Relaxed structures from a DFT study of the gas-phase silylation HfCl4 + SiHCl3 → Hf(SiCl3)Cl3 + HCl

They can include metastable forms and fragments. Learned potentials proposed many of the starting structures.

The products' complex (7 Cl, 1 H, 1 Hf and 1 Si atoms, singlet), relaxed in ωB97X-D3(BJ):
10
pbc="F F F"
Hf 1.071 0.775 -0.159
Cl 0.937 1.865 -2.208
Cl 1.62 2.351 1.493
Cl -1.473 1.838 0.329
Cl 2.928 -0.581 -0.44
Cl -2.559 -1.427 -0.104
Si -0.484 -1.403 -0.236
H -2.229 0.817 0.056
Cl 0.151 -0.889 1.785
Cl 0.037 -3.346 -0.517
